Relaxed surfaces of LaN2Ca2Na4 (P-3m1)

Miller indices refer to the conventional cell with roughly a = 3.7 Å, c = 22.0 Å. A slab's termination, or an adsorbate's site, needn't be the most stable one. Unless it was free, the lattice is the bulk crystal's, which may come from another functional.

A (0001) slab (2 Ca, 1 La, 2 N and 4 Na atoms), relaxed in r2SCAN+rVV10 with the first 4 atoms held:
9
Lattice="3.6759 0 0 -1.838 3.1834 0 0 0 33.9883" pbc="T T F"
N 0 2.122 12.133
Ca 1.838 1.061 13.362
Na 0 0 16.81
Na 0 2.122 19.942
Ca 0 2.122 7.85
N 1.838 1.061 9.014
La 0 0 10.613
Na 1.838 1.061 22.962
Na 0 0 25.978

A (0001) slab (2 Ca, 1 La, 2 N and 4 Na atoms), relaxed in r2SCAN+rVV10 with the first 5 atoms held:
9
Lattice="3.6759 0 0 -1.838 3.1834 0 0 0 34.3044" pbc="T T F"
Na 0 0 14.046
Ca 0 2.122 17.494
N 1.838 1.061 18.723
La 0 0 20.265
N 0 2.122 21.807
Na 0 2.122 7.974
Na 1.838 1.061 10.985
Ca 1.838 1.061 23.034
Na 0 0 26.378
